Relaxed point defects in SnO (P4/nmm)

Each is one defect in a periodic cell, named by the atoms that it adds and removes. Nearby atoms may have rearranged, and its site needn't be the most stable one. Unless it was free, the lattice is the bulk crystal's, which may come from another functional.

One O vacancy (O23Sn24), relaxed in HSE06:
47
Lattice="7.5882 -3.7941 4.7675 3.7941 7.5882 -4.7675 -3.7941 7.5882 4.7675" pbc="T T T"
Sn 2.884 6.636 -1.173
Sn 2.859 10.402 -1.174
Sn 2.839 2.769 -1.124
Sn 6.657 6.622 -1.124
O 0.948 6.634 -0.064
O 4.747 2.839 0.013
O 8.557 2.82 0.028
O 0.909 2.912 -0.013
O 6.647 4.715 0.007
O 2.87 4.752 -0.03
O 10.441 4.754 0.027
O 4.769 6.642 0.001
O 2.857 8.515 -0.004
O 0.964 10.407 -0.02
O 4.736 10.427 -0.008
O 0.957 14.222 0.014
O 8.527 6.637 0.056
Sn 1.028 0.973 1.112
Sn 4.731 4.745 1.135
Sn 0.949 4.786 1.119
Sn 0.955 8.523 1.114
Sn 4.756 8.537 1.146
Sn 0.976 12.305 1.125
Sn 4.682 0.954 1.156
Sn 8.546 4.727 1.172
Sn 6.596 -0.93 3.645
Sn 6.611 2.843 3.604
Sn 2.835 2.864 3.622
Sn 6.647 6.64 3.606
Sn -0.969 6.702 3.616
Sn 2.835 6.681 3.636
Sn 6.642 10.443 3.647
Sn 2.858 10.4 3.657
O -0.949 4.735 4.689
O 6.635 4.733 4.74
O 2.858 0.962 4.76
O 6.603 0.976 4.775
O 4.72 2.874 4.767
O 2.816 4.782 4.757
O 0.904 6.665 4.765
O 4.76 6.657 4.752
O 6.674 8.528 4.764
O 2.842 8.526 4.859
Sn 4.732 0.979 5.927
Sn 0.91 4.749 5.886
Sn 4.731 4.763 5.891
Sn 4.782 8.516 5.944

One interstitial O atom (O25Sn24, charge -1, atomic moments summing to 0.5 μB), relaxed in r2SCAN+rVV10:
49
Lattice="7.5882 -3.7941 4.7675 3.7941 7.5882 -4.7675 -3.7941 7.5882 4.7675" pbc="T T T"
Sn 2.843 2.837 -1.21
Sn 2.854 6.639 -1.199
Sn 6.619 6.613 -1.179
Sn 2.839 10.428 -1.211
O 4.768 2.832 -0.075
O 0.936 2.851 -0.068
O 2.855 4.745 -0.075
O 6.65 4.731 -0.06
O 0.953 6.644 -0.055
O 4.727 6.65 -0.032
O 6.636 8.532 0.024
O 2.842 8.551 -0.025
O 0.937 10.424 -0.039
O 4.743 10.438 0.024
O 2.827 12.31 -0.021
Sn 8.529 4.736 1.128
Sn 0.949 8.522 1.113
Sn 0.932 12.334 1.127
Sn 1.002 1.025 1.177
Sn 4.67 1.026 1.174
Sn 4.679 4.647 1.168
Sn 1.021 4.688 1.156
Sn 4.69 8.468 1.18
O 2.943 2.855 2.023
Sn 6.622 -0.951 3.58
Sn 6.667 2.823 3.553
Sn -0.966 6.636 3.584
Sn 6.641 6.631 3.566
Sn 2.822 6.66 3.572
Sn 2.857 10.429 3.569
Sn 6.668 10.46 3.603
Sn 2.841 2.846 3.954
O 6.622 -2.832 4.744
O 6.633 0.944 4.734
O 6.643 4.728 4.728
O 0.927 6.621 4.71
O 4.754 6.634 4.732
O -0.956 8.527 4.706
O 2.866 8.53 4.708
O 6.636 8.537 4.728
O 4.747 10.431 4.737
O 4.725 -0.942 4.753
O 4.741 2.853 4.784
O 2.85 4.755 4.788
O -2.844 6.638 4.766
Sn 4.816 0.898 5.948
Sn 0.886 4.818 5.945
Sn 4.808 4.8 5.935
Sn 4.734 8.543 5.876

One interstitial O atom (O51Sn50), relaxed in r2SCAN+rVV10:
101
Lattice="0 -11.3823 4.7675 -7.5882 3.7941 9.5349 -11.3823 3.7941 -4.7675" pbc="T T T"
Sn -8.532 -0.954 -1.155
Sn -12.303 -0.968 -1.14
Sn -12.334 2.835 -1.149
Sn -8.537 2.832 -1.15
O -10.45 -4.741 -0.023
O -12.332 -2.852 0.008
O -4.737 -2.854 0.014
O -8.538 -2.835 -0.016
O -10.419 -0.951 0.008
O -6.654 -0.946 0.005
O -2.845 -0.946 0.023
O -12.32 0.946 0.022
O -4.744 0.945 0.029
O -8.537 0.958 0.001
O -14.227 2.847 0.016
O -10.428 2.847 0.021
Sn -10.379 -6.579 1.2
Sn -6.707 -6.567 1.21
Sn -10.375 -2.906 1.198
Sn -6.708 -2.914 1.21
Sn -2.86 -2.842 1.167
Sn -14.21 0.949 1.167
Sn -10.424 0.92 1.161
Sn -6.639 0.919 1.16
Sn -2.833 0.948 1.166
Sn -14.242 4.745 1.172
O -8.496 -4.747 2.081
Sn -4.733 -8.552 3.62
Sn -0.956 -8.54 3.621
Sn -12.351 -4.747 3.61
Sn -4.716 -4.739 3.614
Sn -12.345 -0.937 3.615
Sn -8.537 -0.932 3.608
Sn -4.738 -0.941 3.616
Sn -16.127 2.856 3.645
Sn -12.339 2.856 3.639
Sn -8.542 2.863 3.625
Sn -8.532 -4.741 4.002
O -0.956 -10.421 4.782
O -6.642 -8.537 4.784
O -2.854 -8.534 4.79
O -12.334 -6.631 4.788
O -8.532 -6.631 4.828
O -4.734 -6.63 4.782
O -14.233 -4.744 4.768
O -10.432 -4.74 4.804
O -6.637 -4.74 4.818
O -2.841 -4.738 4.772
O -12.339 -2.85 4.78
O -8.536 -2.849 4.822
O -4.738 -2.845 4.788
O -14.233 -0.944 4.782
O -10.431 -0.947 4.775
O -6.65 -0.944 4.781
O -16.127 0.956 4.791
O -12.331 0.955 4.784
O -8.539 0.956 4.755
O -4.751 0.953 4.786
O -14.228 2.853 4.784
O -10.434 2.856 4.775
O -6.645 2.856 4.775
O -16.129 4.738 4.79
O -12.333 4.747 4.794
O -18.014 6.642 4.778
Sn -2.816 -6.639 5.928
Sn -14.243 -2.844 5.935
Sn -14.23 0.957 5.946
Sn -10.433 0.968 5.931
Sn -6.65 0.968 5.933
Sn -18.027 4.767 5.938
Sn -14.231 4.768 5.936
Sn -10.496 -6.699 5.981
Sn -6.566 -6.7 5.972
Sn -10.502 -2.78 5.972
Sn -6.577 -2.781 5.975
Sn -4.747 -8.537 8.392
Sn -16.127 -4.742 8.396
Sn -12.353 -4.718 8.419
Sn -8.545 -4.734 8.414
Sn -4.745 -4.732 8.401
Sn -16.128 -0.949 8.388
Sn -12.329 -0.94 8.401
Sn -8.538 -0.938 8.415
Sn -12.346 2.826 8.413
Sn -8.523 2.869 8.412
O -4.746 -6.638 9.545
O -14.238 -4.744 9.538
O -6.639 -4.735 9.549
O -16.125 -2.858 9.522
O -12.325 -2.83 9.544
O -14.212 -0.946 9.514
O -8.537 -6.63 9.557
O -10.437 -4.739 9.56
O -8.542 -2.844 9.563
O -10.425 -0.942 9.553
O -6.643 -0.942 9.561
O -8.539 0.955 9.559
Sn -10.438 -6.633 10.717
Sn -6.641 -6.631 10.71
Sn -10.455 -2.838 10.706
Sn -6.645 -2.838 10.717

One interstitial O atom (O25Sn24), relaxed in HSE06:
49
Lattice="7.5882 -3.7941 4.7675 3.7941 7.5882 -4.7675 -3.7941 7.5882 4.7675" pbc="T T T"
Sn 2.848 2.842 -1.181
Sn 2.855 6.637 -1.195
Sn 6.613 6.602 -1.161
Sn 2.814 10.426 -1.186
O 0.94 2.846 -0.065
O 4.767 2.84 -0.071
O 6.651 4.727 -0.057
O 2.859 4.754 -0.062
O 0.965 6.642 -0.044
O 8.51 6.647 -0.018
O 4.738 6.654 -0.027
O 2.843 8.553 -0.029
O 0.933 10.426 -0.037
O 2.827 12.308 -0.029
Sn 1.02 4.685 1.143
Sn 8.525 4.734 1.109
Sn 0.948 8.522 1.106
Sn 4.688 8.477 1.144
Sn 0.927 12.335 1.115
Sn 1.003 1.017 1.162
Sn 4.673 1.036 1.164
Sn 4.682 4.652 1.166
O 2.921 2.848 2.057
Sn 6.633 -0.963 3.589
Sn 6.686 2.822 3.58
Sn -0.966 6.642 3.594
Sn 6.634 6.64 3.579
Sn 2.818 6.672 3.603
Sn 2.858 10.43 3.576
Sn 6.658 10.458 3.618
Sn 2.853 2.848 3.964
O 6.621 -2.831 4.748
O 6.638 0.937 4.726
O 0.955 2.846 4.742
O 6.643 4.731 4.729
O 0.933 6.623 4.725
O 4.74 6.631 4.743
O -0.95 8.523 4.716
O 2.865 8.54 4.711
O 6.632 8.535 4.735
O 4.753 10.432 4.742
O 2.843 0.967 4.776
O 4.747 2.848 4.768
O 2.85 4.73 4.778
O -2.844 6.637 4.759
Sn 4.818 0.896 5.914
Sn 0.882 4.805 5.904
Sn 4.81 4.796 5.915
Sn 4.728 8.546 5.872

One interstitial O atom (O25Sn24, charge -2), loosely relaxed in HSE06:
49
Lattice="7.5882 -3.7941 4.7675 3.7941 7.5882 -4.7675 -3.7941 7.5882 4.7675" pbc="T T T"
Sn 2.828 2.866 -1.19
Sn 2.845 6.628 -1.159
Sn 6.64 6.675 -1.164
Sn 2.859 10.432 -1.153
O 0.956 2.869 -0.017
O 4.685 2.859 -0.015
O 2.838 4.761 0.024
O 0.952 6.655 0.012
O 4.741 6.655 -0.002
O 2.831 8.525 -0.03
O 0.949 10.417 -0.001
O 4.728 10.399 0.019
O 2.846 12.318 0.017
O 6.676 4.597 0.194
O 6.631 8.545 0.187
Sn 0.95 0.95 1.138
Sn 8.615 4.726 1.106
Sn 0.967 8.531 1.143
Sn 0.951 12.33 1.143
Sn 4.684 0.976 1.187
Sn 0.951 4.746 1.15
Sn 4.746 4.732 1.183
Sn 4.731 8.528 1.185
O 2.809 0.929 2.374
Sn 6.63 -0.914 3.56
Sn 2.836 2.799 3.615
Sn 6.646 2.843 3.607
Sn -0.945 6.642 3.599
Sn 6.657 6.614 3.618
Sn 6.65 10.419 3.562
Sn 2.84 10.466 3.633
Sn 2.822 6.594 3.651
O 6.54 -2.842 4.525
O 2.952 8.53 4.596
O -0.98 8.558 4.584
O 6.657 0.967 4.73
O -2.838 6.619 4.741
O 4.782 6.602 4.743
O 6.641 8.508 4.737
O 4.799 10.411 4.727
O 4.758 -0.899 4.764
O 4.762 2.842 4.776
O 6.666 4.741 4.779
O 0.887 6.659 4.813
O 2.834 4.869 4.966
Sn 4.764 0.955 5.938
Sn 4.748 4.748 5.935
Sn 4.729 8.531 5.851
Sn 0.922 4.75 5.975

One interstitial O atom (O25Sn24, charge -1, atomic moments summing to 0.5 μB), relaxed in HSE06:
49
Lattice="7.5882 -3.7941 4.7675 3.7941 7.5882 -4.7675 -3.7941 7.5882 4.7675" pbc="T T T"
Sn 2.842 2.839 -1.196
Sn 2.854 6.64 -1.194
Sn 6.616 6.606 -1.171
Sn 2.83 10.429 -1.205
O 4.77 2.833 -0.068
O 0.933 2.851 -0.061
O 2.855 4.747 -0.067
O 6.654 4.73 -0.061
O 0.958 6.647 -0.052
O 4.725 6.655 -0.035
O 6.637 8.537 0.013
O 2.841 8.556 -0.029
O 0.932 10.422 -0.038
O 2.824 12.31 -0.022
Sn 8.528 4.734 1.119
Sn 0.952 8.523 1.108
Sn 0.929 12.333 1.118
Sn 0.998 1.023 1.17
Sn 4.668 1.033 1.176
Sn 4.678 4.643 1.169
Sn 1.02 4.687 1.154
Sn 4.69 8.469 1.16
O 2.949 2.861 2.057
Sn 6.621 -0.954 3.585
Sn 6.678 2.822 3.563
Sn -0.967 6.637 3.592
Sn 6.641 6.63 3.571
Sn 2.815 6.666 3.582
Sn 2.861 10.427 3.578
Sn 6.666 10.46 3.605
Sn 2.846 2.847 3.968
O 6.618 -2.834 4.742
O 6.63 0.944 4.733
O 6.644 4.727 4.729
O 0.924 6.619 4.71
O 4.755 6.63 4.73
O -0.957 8.529 4.714
O 2.87 8.529 4.711
O 6.635 8.537 4.724
O 4.748 10.427 4.739
O 4.725 -0.943 4.752
O 0.957 2.851 4.774
O 4.738 2.854 4.778
O 2.852 4.751 4.779
O -2.845 6.634 4.762
Sn 4.816 0.896 5.933
Sn 0.886 4.818 5.929
Sn 4.809 4.799 5.922
Sn 4.735 8.541 5.866

One Sn vacancy (O24Sn23), loosely relaxed in r2SCAN+rVV10:
47
Lattice="7.5882 -3.7941 4.7675 3.7941 7.5882 -4.7675 -3.7941 7.5882 4.7675" pbc="T T T"
Sn 2.992 2.97 -1.335
Sn 2.857 6.694 -1.159
Sn 6.625 6.704 -1.172
Sn 2.895 10.39 -1.193
O 4.792 2.827 -0.072
O 2.873 4.748 -0.066
O 6.667 4.77 -0.069
O 0.996 10.47 -0.067
O 0.927 14.063 -0.094
O 2.372 1.43 0.03
O 1.267 2.516 0.002
O 10.238 4.716 -0.045
O 4.738 6.642 0.006
O 2.842 8.531 0.019
O 8.495 2.782 0.119
O 0.975 6.635 0.087
O 6.623 8.557 0.111
O 4.721 10.399 0.091
Sn 4.795 4.751 1.099
Sn 0.959 8.591 1.144
Sn 0.987 12.353 1.095
Sn 4.786 1.055 1.226
Sn 1.077 4.714 1.2
Sn 8.539 4.751 1.16
Sn 4.732 8.528 1.227
Sn 6.653 -1.117 3.64
Sn 6.734 2.785 3.641
Sn -1.105 6.685 3.615
Sn 2.769 6.683 3.638
Sn 6.647 6.669 3.591
Sn 2.933 10.406 3.619
Sn 2.792 2.803 3.651
Sn 6.641 10.457 3.704
O -0.867 4.736 4.63
O 4.72 -0.867 4.719
O 4.811 2.789 4.726
O 6.678 4.76 4.718
O 4.714 6.603 4.695
O 6.887 0.744 4.782
O 2.737 4.778 4.754
O 0.709 6.896 4.812
O 2.844 8.491 4.85
O 6.606 8.482 4.83
Sn 4.777 0.92 5.916
Sn 4.754 4.745 5.858
Sn 0.875 4.765 5.906
Sn 4.753 8.478 5.965

One Sn vacancy (O24Sn23, charge -2), relaxed in HSE06:
47
Lattice="7.5882 -3.7941 4.7675 3.7941 7.5882 -4.7675 -3.7941 7.5882 4.7675" pbc="T T T"
Sn 2.853 6.626 -1.153
Sn 6.704 6.671 -1.153
Sn 2.835 10.443 -1.156
Sn 2.814 2.799 -1.104
O 0.968 3.026 -0.113
O 10.253 4.724 -0.079
O 0.953 14.047 -0.104
O 4.803 2.916 0.046
O 2.916 4.802 0.032
O 6.682 4.784 -0.049
O 0.951 6.629 -0.023
O 4.788 6.68 -0.038
O 2.837 8.524 -0.01
O 0.952 10.448 -0.01
O 4.745 10.388 -0.028
O 2.897 12.274 0.008
O 8.467 2.785 0.055
Sn 4.713 0.953 1.145
Sn 0.952 4.709 1.122
Sn 8.562 4.744 1.135
Sn 4.789 4.779 1.127
Sn 0.947 8.535 1.136
Sn 4.752 8.541 1.141
Sn 0.96 12.367 1.136
Sn 2.848 2.836 3.598
Sn 6.642 2.824 3.609
Sn 2.78 6.616 3.629
Sn 6.627 6.668 3.641
Sn 2.842 10.428 3.637
Sn 6.701 -1.017 3.67
Sn -0.997 6.701 3.668
Sn 6.68 10.47 3.686
O 4.739 2.873 4.742
O 2.796 8.5 4.743
O -0.755 8.552 4.669
O 4.723 -0.885 4.822
O 2.861 0.987 4.782
O 6.603 0.988 4.788
O 2.83 4.695 4.753
O 6.641 4.755 4.763
O 0.964 6.576 4.834
O 4.694 6.607 4.753
O 6.578 8.496 4.839
Sn 4.759 0.976 5.93
Sn 0.941 4.709 5.925
Sn 4.734 4.736 5.895
Sn 4.693 8.513 5.928

One Sn vacancy (O24Sn23, charge -1, atomic moments summing to 0.9 μB), loosely relaxed in HSE06:
47
Lattice="7.5882 -3.7941 4.7675 3.7941 7.5882 -4.7675 -3.7941 7.5882 4.7675" pbc="T T T"
Sn 2.852 6.616 -1.162
Sn 6.718 6.666 -1.152
Sn 2.829 10.448 -1.158
Sn 2.808 2.798 -1.094
O 0.954 3.05 -0.123
O 10.24 4.731 -0.094
O 4.794 6.676 -0.051
O 0.946 14.047 -0.094
O 8.472 2.777 0.041
O 4.802 2.912 0.048
O 2.923 4.792 0.031
O 6.698 4.771 -0.042
O 0.945 6.62 -0.022
O 2.837 8.517 -0.026
O 0.956 10.444 -0.001
O 4.735 10.393 -0.037
O 8.519 6.703 0.075
Sn 4.722 0.955 1.15
Sn 0.951 4.716 1.121
Sn 8.572 4.738 1.133
Sn 4.795 4.779 1.122
Sn 0.957 8.533 1.132
Sn 4.753 8.54 1.123
Sn 0.955 12.366 1.133
Sn 6.636 2.828 3.62
Sn 2.857 2.851 3.6
Sn 2.773 6.613 3.635
Sn 6.631 6.661 3.637
Sn 2.84 10.427 3.639
Sn 6.685 -1.006 3.681
Sn -1.006 6.711 3.69
Sn 6.684 10.476 3.685
O 4.695 6.606 4.744
O 2.796 8.498 4.742
O -0.746 8.56 4.688
O 2.869 0.994 4.765
O 6.592 0.993 4.795
O 4.742 2.888 4.756
O -0.899 4.702 4.769
O 2.828 4.708 4.765
O 6.66 4.752 4.767
O 0.951 6.584 4.836
O 6.586 8.489 4.826
Sn 4.75 0.982 5.937
Sn 0.938 4.71 5.923
Sn 4.738 4.744 5.904
Sn 4.703 8.51 5.916

One Sn vacancy (O24Sn23), loosely relaxed in HSE06:
47
Lattice="7.5882 -3.7941 4.7675 3.7941 7.5882 -4.7675 -3.7941 7.5882 4.7675" pbc="T T T"
Sn 3.051 2.942 -1.255
Sn 2.912 6.635 -1.176
Sn 2.92 10.341 -1.211
Sn 6.667 6.626 -1.14
O 2.924 4.72 -0.051
O 10.219 4.7 -0.134
O 1.051 10.412 -0.064
O 1.003 14.05 -0.108
O 4.785 2.703 -0.009
O 0.844 2.957 0.019
O 6.671 4.668 -0.032
O 1.007 6.615 -0.045
O 4.803 6.601 0.019
O 2.906 8.48 -0.012
O 8.5 6.675 0.061
O 4.748 10.383 0.076
O 1.91 1.986 0.19
Sn 4.8 4.714 1.127
Sn 0.972 4.783 1.137
Sn 1.01 8.533 1.121
Sn 1.027 12.322 1.077
Sn 8.583 4.677 1.155
Sn 4.786 8.505 1.19
Sn 4.91 0.943 1.297
Sn 2.808 2.841 3.622
Sn 6.672 2.827 3.627
Sn -1.032 6.55 3.563
Sn 6.703 6.619 3.594
Sn 2.834 6.668 3.634
Sn 2.941 10.351 3.649
Sn 6.562 -1.053 3.66
Sn 6.714 10.445 3.668
O -0.824 4.695 4.581
O 4.723 2.895 4.733
O 4.774 6.581 4.68
O 2.853 0.967 4.786
O 6.652 0.958 4.776
O 6.699 4.728 4.765
O 2.708 4.838 4.765
O 0.682 6.899 4.814
O 6.684 8.443 4.814
O 2.893 8.423 4.911
O 4.746 10.302 4.854
Sn 4.752 0.971 5.907
Sn 0.887 4.732 5.902
Sn 4.76 4.759 5.879
Sn 4.838 8.455 5.957

One interstitial Sn atom (O24Sn25, charge +4), loosely relaxed in r2SCAN+rVV10:
49
Lattice="7.5882 -3.7941 4.7675 3.7941 7.5882 -4.7675 -3.7941 7.5882 4.7675" pbc="T T T"
Sn 4.253 8.556 -2.775
Sn 3.198 3.133 -1.342
Sn 6.614 6.638 -1.095
Sn 2.882 6.74 -0.897
Sn 2.869 10.34 -0.906
O 1.119 2.959 -0.478
O 2.973 4.848 -0.026
O 0.977 6.62 0.024
O 8.554 6.589 0.006
O 4.756 2.9 0.104
O 6.605 4.758 0.065
O 0.971 10.443 0.05
O 4.819 10.372 0.1
O 4.789 6.73 0.166
O 2.88 8.55 0.314
Sn 1.019 4.613 1.024
Sn 4.622 0.942 1.072
Sn 8.465 4.737 1.146
Sn 1.003 12.457 1.051
Sn 4.786 4.766 1.296
Sn 0.939 8.542 1.324
Sn 4.869 8.543 1.298
Sn -0.614 6.338 3.42
Sn 6.402 -0.722 3.467
Sn 6.414 10.202 3.461
Sn 6.674 2.865 3.645
Sn 2.897 2.799 3.684
Sn 6.689 6.622 3.654
Sn 2.881 6.675 3.677
Sn 2.801 10.443 3.655
Sn -2.723 8.536 3.842
O -0.741 8.554 4.291
O -2.618 6.56 4.375
O 6.62 0.93 4.731
O -0.841 4.629 4.748
O 6.629 8.558 4.729
O 4.729 10.468 4.725
O 0.992 6.55 4.805
O 2.835 8.55 4.823
O 2.951 0.93 4.855
O 4.791 2.855 4.91
O 2.91 4.731 4.863
O 6.642 4.746 4.851
O 4.763 6.646 4.886
O 6.888 -2.825 4.956
Sn 4.768 4.748 5.758
Sn 4.796 0.899 5.993
Sn 0.997 4.71 6.014
Sn 4.734 8.597 5.963

One interstitial Sn atom (O24Sn25), loosely relaxed in r2SCAN+rVV10:
49
Lattice="7.5882 -3.7941 4.7675 3.7941 7.5882 -4.7675 -3.7941 7.5882 4.7675" pbc="T T T"
Sn 4.06 3.659 -1.333
Sn 2.785 10.434 -1.146
Sn 6.551 6.595 -1.049
Sn 2.856 6.657 -1.019
O 10.311 4.776 -0.01
O 6.536 8.571 0.009
O 4.639 10.446 0.026
O 0.897 10.488 0.021
O 2.756 0.843 0.078
O 1.003 6.623 0.112
O 8.476 6.725 0.077
O 2.793 8.567 0.057
O 2.954 4.773 0.193
O 6.687 4.796 0.231
O 4.729 6.672 0.167
O 0.834 2.819 0.276
O 8.576 2.846 0.323
O 4.956 2.773 0.442
Sn 0.873 12.578 0.851
Sn 0.826 0.822 1.214
Sn 0.909 8.558 1.184
Sn 4.709 8.599 1.244
Sn 4.674 0.84 1.253
Sn 0.974 4.72 1.258
Sn 8.572 4.797 1.328
Sn 4.811 4.82 1.438
Sn -1.991 9.761 3.289
Sn 2.663 2.731 3.468
Sn -0.898 6.693 3.479
Sn 6.436 10.53 3.509
Sn 6.752 2.784 3.594
Sn 6.6 6.582 3.614
Sn 2.868 6.676 3.588
Sn 6.478 -0.892 3.666
Sn 3.039 10.397 3.862
O 4.674 2.719 4.382
O -2.981 6.743 4.386
O 2.713 4.672 4.531
O 6.509 8.531 4.59
O -0.98 4.844 4.653
O 0.967 6.684 4.676
O 6.653 1.004 4.834
O 6.643 4.634 4.784
O 4.741 6.469 4.788
O 2.959 8.435 4.904
Sn 4.559 4.465 5.687
Sn 0.928 4.785 5.846
Sn 4.687 1.046 5.866
Sn 4.813 8.42 5.983

One interstitial Sn atom (O24Sn25, charge -2), loosely relaxed in r2SCAN+rVV10:
49
Lattice="7.5882 -3.7941 4.7675 3.7941 7.5882 -4.7675 -3.7941 7.5882 4.7675" pbc="T T T"
Sn 2.836 6.688 -1.388
Sn 2.883 2.877 -1.26
Sn 6.676 6.82 -1.185
Sn 2.947 10.423 -1.082
O 6.719 4.818 -0.258
O 0.875 6.723 -0.271
O 0.877 2.851 -0.246
O 4.88 2.875 -0.23
O 2.868 4.873 -0.24
O 4.749 6.759 -0.215
O 10.332 4.7 -0.145
O 2.818 8.481 -0.047
O 0.979 10.436 -0.028
O 4.652 10.381 0.421
O 6.685 8.476 0.507
Sn 8.499 4.738 1.034
Sn 0.957 4.814 1.003
Sn 0.968 0.938 1.066
Sn 4.819 0.952 1.054
Sn 4.85 4.812 1.057
Sn 0.944 8.484 1.059
Sn 0.93 12.365 1.087
Sn 4.58 8.308 1.311
Sn 2.889 2.904 2.039
Sn 2.868 10.429 3.426
Sn 6.589 -0.941 3.47
Sn -0.919 6.601 3.473
Sn 6.497 2.874 3.569
Sn 2.837 6.44 3.594
Sn 6.62 6.622 3.551
Sn 6.584 10.391 3.568
O 2.902 8.456 4.49
O 6.559 0.954 4.586
Sn 2.844 2.822 4.55
O -2.884 6.56 4.568
O -0.903 8.461 4.559
O -0.947 4.748 4.749
O 6.624 4.783 4.746
O 0.951 6.53 4.668
O 4.673 10.403 4.721
O 4.77 -0.909 4.777
O 4.735 6.572 4.758
O 6.579 8.525 4.767
O 4.832 2.861 5.215
O 2.847 4.757 5.29
Sn 4.642 8.515 5.832
Sn 4.975 0.799 6.109
Sn 0.781 4.913 6.118
Sn 4.907 4.883 6.151

One interstitial Sn atom (O24Sn25, charge -1, atomic moments summing to 0.6 μB), loosely relaxed in r2SCAN+rVV10:
49
Lattice="7.5882 -3.7941 4.7675 3.7941 7.5882 -4.7675 -3.7941 7.5882 4.7675" pbc="T T T"
Sn 4.328 4.255 -1.642
Sn 2.903 10.261 -1.261
Sn 6.522 6.553 -1.01
Sn 2.784 6.631 -0.89
O 0.906 10.385 -0.319
O 10.389 4.726 -0.007
O 4.689 10.374 0.038
O 0.876 2.832 0.124
O 8.562 6.667 0.075
O 6.611 8.546 0.087
O 0.831 6.688 0.179
O 2.793 8.571 0.163
O 8.57 2.823 0.289
O 6.727 4.799 0.297
O 4.731 6.718 0.251
O 4.956 2.765 0.514
O 2.748 4.951 0.492
Sn 0.882 12.32 0.532
Sn 0.892 0.842 1.149
Sn 0.85 8.618 1.187
Sn 4.675 0.854 1.297
Sn 0.854 4.715 1.302
Sn 8.593 4.766 1.334
Sn 4.721 8.569 1.318
Sn 4.686 4.714 1.418
Sn -1.533 10.005 3.307
Sn -0.884 6.7 3.437
Sn 6.455 6.5 3.487
Sn 6.406 10.518 3.506
Sn 6.548 -0.944 3.639
Sn 2.74 2.731 3.56
Sn 6.684 2.838 3.61
Sn 2.805 6.662 3.613
Sn 2.889 10.4 3.942
O -2.93 6.625 4.438
O -0.962 4.732 4.508
O 6.495 8.474 4.501
O 4.696 2.758 4.563
O 2.697 4.682 4.609
O 6.629 0.959 4.731
O 0.899 6.648 4.718
O 6.549 4.727 4.793
O 4.66 6.517 4.793
O -0.988 8.495 4.784
O 2.88 8.418 4.948
Sn 0.878 4.733 5.836
Sn 4.736 0.979 5.885
Sn 4.578 4.583 5.864
Sn 4.782 8.413 5.989

One interstitial Sn atom (O24Sn25, charge +3, atomic moments summing to 0.7 μB), loosely relaxed in r2SCAN+rVV10:
49
Lattice="7.5882 -3.7941 4.7675 3.7941 7.5882 -4.7675 -3.7941 7.5882 4.7675" pbc="T T T"
Sn 4.36 8.506 -2.612
Sn 3.093 3.067 -1.298
Sn 6.631 6.612 -1.079
Sn 2.904 6.735 -0.856
Sn 2.89 10.344 -0.926
O 1.115 2.993 -0.339
O 6.603 4.74 0.048
O 2.989 4.844 0.017
O 0.989 6.621 0.035
O 0.98 10.466 0.027
O 4.736 2.854 0.084
O 4.849 10.393 0.114
O 4.82 6.727 0.221
O 2.894 8.571 0.35
O 10.65 4.594 0.566
Sn 4.598 0.923 1.043
Sn 0.995 12.463 1.048
Sn 0.995 4.631 1.068
Sn 8.528 4.724 1.187
Sn 4.801 4.743 1.287
Sn 0.919 8.562 1.293
Sn 4.887 8.562 1.301
Sn 6.394 -0.629 3.343
Sn -0.71 6.427 3.415
Sn 6.411 10.186 3.434
Sn 6.709 2.864 3.591
Sn 6.714 6.636 3.588
Sn 2.889 6.666 3.649
Sn 2.923 2.838 3.67
Sn 2.795 10.442 3.656
Sn -2.983 8.563 3.883
O -0.902 8.534 4.341
O -2.664 6.518 4.381
O 4.808 -1.027 4.722
O 6.635 0.948 4.716
O -0.833 4.64 4.736
O 6.703 4.75 4.713
O 6.632 8.555 4.72
O 4.727 10.465 4.72
O 2.967 0.935 4.825
O 4.815 2.861 4.83
O 2.931 4.758 4.849
O 0.974 6.586 4.751
O 4.799 6.657 4.789
O 2.841 8.537 4.805
Sn 4.855 4.763 5.748
Sn 4.747 8.575 5.927
Sn 4.822 0.909 5.953
Sn 1.003 4.74 5.97

One interstitial Sn atom (O24Sn25, charge +2), loosely relaxed in HSE06:
49
Lattice="7.5882 -3.7941 4.7675 3.7941 7.5882 -4.7675 -3.7941 7.5882 4.7675" pbc="T T T"
Sn 2.899 2.889 -1.445
Sn 2.888 6.754 -1.314
Sn 6.665 6.756 -1.072
Sn 2.909 10.416 -1.051
O 0.913 2.878 -0.377
O 2.877 4.826 -0.361
O 4.803 2.866 -0.305
O 0.941 6.66 -0.167
O 6.651 4.79 -0.077
O 4.729 6.672 -0.023
O 2.849 8.501 0.022
O 0.957 10.416 -0.018
O 6.631 8.467 0.449
O 4.665 10.41 0.417
Sn 0.949 0.937 0.766
Sn 0.997 4.78 0.828
Sn 4.755 0.96 0.876
Sn 4.75 4.746 0.892
Sn 8.55 4.735 1.095
Sn 0.962 8.514 1.116
Sn 0.923 12.354 1.075
Sn 4.577 8.37 1.364
Sn 2.788 2.812 1.93
Sn 6.543 -0.883 3.482
Sn -0.873 6.54 3.473
Sn 2.908 10.443 3.478
Sn 6.581 10.384 3.539
Sn 6.624 6.592 3.631
Sn 6.533 2.883 3.652
Sn 2.888 6.516 3.698
O -0.917 8.481 4.4
O 6.621 -2.839 4.608
Sn 2.82 2.814 4.55
O -2.861 6.622 4.585
O 6.631 0.957 4.739
O 2.856 8.511 4.674
O 6.618 8.527 4.703
O 4.737 10.446 4.723
O 4.773 -0.927 4.796
O 6.626 4.732 4.811
O -0.945 4.757 4.775
O 0.944 6.611 4.763
O 4.752 6.61 4.837
O 4.784 2.819 5.154
O 2.826 4.762 5.187
Sn 4.735 8.568 5.87
Sn 4.911 0.794 6.127
Sn 4.871 4.844 6.122
Sn 0.772 4.878 6.122
